Relaxed structures from a DFT study of the etch step *Al + *Br → AlBr(g) (the Al is an adatom, and takes Br from the terrace) on RuAl(110) with 1.0 Br per nm² on its terrace

They can include metastable forms and reference structures, such as a clean host or a free molecule. Learned potentials proposed many of the starting structures, and made any amorphous part.

A slab (Al33BrRu32), relaxed in r2SCAN+rVV10 with the first 32 atoms held:
66
Lattice="11.9071 0 0 -5.9535 8.4196 0 0 0 22.5" pbc="T T F"
Al 1.488 0 6
Al 4.465 0 6
Al 7.442 0 6
Al 10.419 0 6
Ru 0 2.105 6
Ru 2.977 2.105 6
Ru 5.954 2.105 6
Ru 8.93 2.105 6
Al -1.488 4.21 6
Al 1.488 4.21 6
Al 4.465 4.21 6
Al 7.442 4.21 6
Ru -2.977 6.315 6
Ru 0 6.315 6
Ru 2.977 6.315 6
Ru 5.954 6.315 6
Ru 0 0 8.105
Ru 2.977 0 8.105
Ru 5.954 0 8.105
Ru 8.93 0 8.105
Al -1.488 2.105 8.105
Al 1.488 2.105 8.105
Al 4.465 2.105 8.105
Al 7.442 2.105 8.105
Ru -2.977 4.21 8.105
Ru 0 4.21 8.105
Ru 2.977 4.21 8.105
Ru 5.954 4.21 8.105
Al -4.465 6.315 8.105
Al -1.488 6.315 8.105
Al 1.488 6.315 8.105
Al 4.465 6.315 8.105
Al 1.479 0.003 10.187
Al 7.452 0.003 10.187
Al 10.418 0.014 10.241
Ru 0.002 2.105 10.187
Ru 2.982 2.099 10.196
Ru 5.949 2.098 10.197
Ru 8.928 2.106 10.186
Al -1.488 4.215 10.185
Al 1.477 4.211 10.166
Al 4.465 4.208 10.214
Al 7.453 4.211 10.166
Ru -2.979 6.318 10.197
Ru 0.001 6.319 10.197
Ru 2.977 6.324 10.199
Ru 5.952 6.324 10.199
Al -1.489 8.412 10.188
Al -1.49 2.159 12.243
Al 4.464 6.262 12.232
Al 1.465 2.086 12.293
Al 4.465 2.086 12.266
Al 7.466 2.086 12.294
Ru 0.013 4.222 12.274
Ru 2.913 4.191 12.313
Ru 6.017 4.191 12.314
Ru 8.916 4.224 12.273
Al -1.488 6.325 12.297
Al 1.508 6.327 12.313
Al 7.422 6.328 12.314
Ru -2.996 8.411 12.271
Ru 0.02 8.411 12.27
Ru -0.008 0.026 12.375
Ru 8.939 0.026 12.376
Al 4.464 4.225 14.128
Br 4.465 8.002 14.436

A slab (Al33BrRu32), relaxed in r2SCAN+rVV10 with the first 32 atoms held:
66
Lattice="11.9071 0 0 -5.9535 8.4196 0 0 0 22.5" pbc="T T F"
Al 1.488 0 6
Al 4.465 0 6
Al 7.442 0 6
Al 10.419 0 6
Ru 0 2.105 6
Ru 2.977 2.105 6
Ru 5.954 2.105 6
Ru 8.93 2.105 6
Al -1.488 4.21 6
Al 1.488 4.21 6
Al 4.465 4.21 6
Al 7.442 4.21 6
Ru -2.977 6.315 6
Ru 0 6.315 6
Ru 2.977 6.315 6
Ru 5.954 6.315 6
Ru 0 0 8.105
Ru 2.977 0 8.105
Ru 5.954 0 8.105
Ru 8.93 0 8.105
Al -1.488 2.105 8.105
Al 1.488 2.105 8.105
Al 4.465 2.105 8.105
Al 7.442 2.105 8.105
Ru -2.977 4.21 8.105
Ru 0 4.21 8.105
Ru 2.977 4.21 8.105
Ru 5.954 4.21 8.105
Al -4.465 6.315 8.105
Al -1.488 6.315 8.105
Al 1.488 6.315 8.105
Al 4.465 6.315 8.105
Al 4.466 0.007 10.247
Al 7.435 0.009 10.177
Al 10.418 0 10.193
Ru -0.001 2.098 10.198
Ru 2.971 2.099 10.198
Ru 5.959 2.104 10.186
Ru 8.931 2.106 10.19
Al -1.499 4.209 10.162
Al 1.487 4.21 10.217
Al 4.476 4.213 10.168
Al 7.441 4.213 10.188
Ru -2.976 6.32 10.191
Ru 0.001 6.324 10.202
Ru 2.974 6.321 10.203
Ru 5.954 6.317 10.194
Al -4.457 8.413 10.182
Al 4.476 2.129 12.25
Ru 8.884 0.01 12.268
Al 10.414 2.047 12.297
Al 1.498 2.108 12.266
Al 7.428 2.129 12.286
Ru -2.96 4.193 12.271
Ru -0.074 4.187 12.314
Ru 3.035 4.218 12.318
Ru 5.949 4.226 12.276
Al -4.448 6.294 12.288
Al -1.487 6.29 12.268
Al 1.469 6.299 12.272
Al 4.462 6.355 12.307
Ru -5.915 8.405 12.273
Ru 5.973 0.031 12.378
Ru -2.982 8.418 12.38
Al 1.472 4.208 14.126
Br -1.469 8.055 14.437

A slab (Al33BrRu32), relaxed in r2SCAN+rVV10 with the first 32 atoms held:
66
Lattice="11.9071 0 0 -5.9535 8.4196 0 0 0 22.5" pbc="T T F"
Al 1.488 0 6
Al 4.465 0 6
Al 7.442 0 6
Al 10.419 0 6
Ru 0 2.105 6
Ru 2.977 2.105 6
Ru 5.954 2.105 6
Ru 8.93 2.105 6
Al -1.488 4.21 6
Al 1.488 4.21 6
Al 4.465 4.21 6
Al 7.442 4.21 6
Ru -2.977 6.315 6
Ru 0 6.315 6
Ru 2.977 6.315 6
Ru 5.954 6.315 6
Ru 0 0 8.105
Ru 2.977 0 8.105
Ru 5.954 0 8.105
Ru 8.93 0 8.105
Al -1.488 2.105 8.105
Al 1.488 2.105 8.105
Al 4.465 2.105 8.105
Al 7.442 2.105 8.105
Ru -2.977 4.21 8.105
Ru 0 4.21 8.105
Ru 2.977 4.21 8.105
Ru 5.954 4.21 8.105
Al -4.465 6.315 8.105
Al -1.488 6.315 8.105
Al 1.488 6.315 8.105
Al 4.465 6.315 8.105
Al 1.49 0.001 10.185
Al 7.445 0.002 10.188
Al 10.412 0.004 10.181
Ru -0.003 2.111 10.19
Ru 2.975 2.116 10.205
Ru 5.951 2.104 10.202
Ru 8.932 2.11 10.187
Al -1.479 4.214 10.184
Al 1.477 4.216 10.231
Al 4.448 4.21 10.235
Al 7.454 4.209 10.17
Ru -2.978 6.314 10.182
Ru -0.006 6.314 10.185
Ru 2.977 6.303 10.199
Ru 5.956 6.317 10.196
Al -1.491 8.419 10.181
Al 1.477 6.373 12.247
Ru 5.936 0.005 12.275
Ru 8.946 0.013 12.283
Al 1.474 2.034 12.258
Al -1.479 2.102 12.279
Al 4.458 2.122 12.272
Al 7.46 2.095 12.305
Ru -2.954 4.206 12.256
Ru 6.015 4.209 12.303
Al -4.443 6.312 12.288
Al -1.482 6.31 12.274
Al 4.449 6.296 12.254
Ru -2.963 8.407 12.28
Ru 5.944 8.4 12.27
Ru -0.011 4.239 12.362
Ru 2.902 4.224 12.493
Al 4.662 4.259 14.192
Br 1.263 3.641 14.477

A slab (Al33BrRu32, net moment 0.3 μB), relaxed in r2SCAN+rVV10 with the first 32 atoms held:
66
Lattice="11.9071 0 0 -5.9535 8.4196 0 0 0 22.5" pbc="T T F"
Al 1.488 0 6
Al 4.465 0 6
Al 7.442 0 6
Al 10.419 0 6
Ru 0 2.105 6
Ru 2.977 2.105 6
Ru 5.954 2.105 6
Ru 8.93 2.105 6
Al -1.488 4.21 6
Al 1.488 4.21 6
Al 4.465 4.21 6
Al 7.442 4.21 6
Ru -2.977 6.315 6
Ru 0 6.315 6
Ru 2.977 6.315 6
Ru 5.954 6.315 6
Ru 0 0 8.105
Ru 2.977 0 8.105
Ru 5.954 0 8.105
Ru 8.93 0 8.105
Al -1.488 2.105 8.105
Al 1.488 2.105 8.105
Al 4.465 2.105 8.105
Al 7.442 2.105 8.105
Ru -2.977 4.21 8.105
Ru 0 4.21 8.105
Ru 2.977 4.21 8.105
Ru 5.954 4.21 8.105
Al -4.465 6.315 8.105
Al -1.488 6.315 8.105
Al 1.488 6.315 8.105
Al 4.465 6.315 8.105
Al 1.479 0.002 10.19
Al 7.453 0.002 10.188
Al 10.418 0.013 10.238
Ru 0.003 2.105 10.188
Ru 2.981 2.097 10.2
Ru 5.949 2.096 10.201
Ru 8.927 2.107 10.188
Al -1.487 4.214 10.182
Al 1.476 4.211 10.166
Al 4.466 4.207 10.213
Al 7.451 4.211 10.165
Ru -2.978 6.317 10.202
Ru 0.001 6.318 10.201
Ru 2.976 6.323 10.2
Ru 5.954 6.323 10.2
Al -1.489 8.412 10.184
Al -1.488 2.154 12.241
Al 4.465 6.266 12.232
Al 1.464 2.086 12.295
Al 4.465 2.087 12.269
Al 7.466 2.088 12.296
Ru -2.985 4.224 12.274
Ru 0.009 4.223 12.276
Ru 2.913 4.191 12.312
Ru 6.017 4.191 12.314
Al -1.487 6.326 12.301
Al 1.508 6.327 12.314
Al 7.421 6.327 12.315
Ru -2.992 8.41 12.277
Ru 0.017 8.412 12.277
Ru -0.01 0.027 12.373
Ru 8.938 0.027 12.374
Al 4.463 4.229 14.128
Br 4.466 7.987 14.441

A slab (Al33BrRu32, net moment 0.9 μB), relaxed in r2SCAN+rVV10 with the first 32 atoms held:
66
Lattice="11.9071 0 0 -5.9535 8.4196 0 0 0 22.5" pbc="T T F"
Al 1.488 0 6
Al 4.465 0 6
Al 7.442 0 6
Al 10.419 0 6
Ru 0 2.105 6
Ru 2.977 2.105 6
Ru 5.954 2.105 6
Ru 8.93 2.105 6
Al -1.488 4.21 6
Al 1.488 4.21 6
Al 4.465 4.21 6
Al 7.442 4.21 6
Ru -2.977 6.315 6
Ru 0 6.315 6
Ru 2.977 6.315 6
Ru 5.954 6.315 6
Ru 0 0 8.105
Ru 2.977 0 8.105
Ru 5.954 0 8.105
Ru 8.93 0 8.105
Al -1.488 2.105 8.105
Al 1.488 2.105 8.105
Al 4.465 2.105 8.105
Al 7.442 2.105 8.105
Ru -2.977 4.21 8.105
Ru 0 4.21 8.105
Ru 2.977 4.21 8.105
Ru 5.954 4.21 8.105
Al -4.465 6.315 8.105
Al -1.488 6.315 8.105
Al 1.488 6.315 8.105
Al 4.465 6.315 8.105
Al 4.465 0 10.195
Al 7.442 0.007 10.186
Al 10.418 0 10.194
Ru 0.002 2.1 10.201
Ru 2.975 2.101 10.2
Ru 5.955 2.104 10.194
Ru 8.929 2.105 10.193
Al -1.498 4.21 10.156
Al 1.488 4.21 10.227
Al 4.475 4.21 10.156
Al 7.442 4.21 10.19
Ru -2.978 6.315 10.193
Ru 0.002 6.32 10.201
Ru 2.975 6.319 10.2
Ru 5.955 6.315 10.193
Al -4.465 8.413 10.186
Ru 5.971 0.007 12.29
Ru 8.913 0.007 12.29
Al 1.488 2.131 12.273
Al 4.469 2.075 12.299
Al 7.442 2.135 12.289
Al 10.414 2.074 12.297
Ru -2.941 4.21 12.28
Ru -0.079 4.209 12.326
Ru 3.054 4.209 12.325
Ru 5.919 4.21 12.281
Al -1.492 6.345 12.297
Al 1.488 6.288 12.274
Al 4.468 6.344 12.298
Al 7.442 6.284 12.288
Ru -5.937 8.412 12.289
Ru -2.994 8.413 12.29
Al 1.49 4.209 14.19
Br 1.487 4.208 16.438
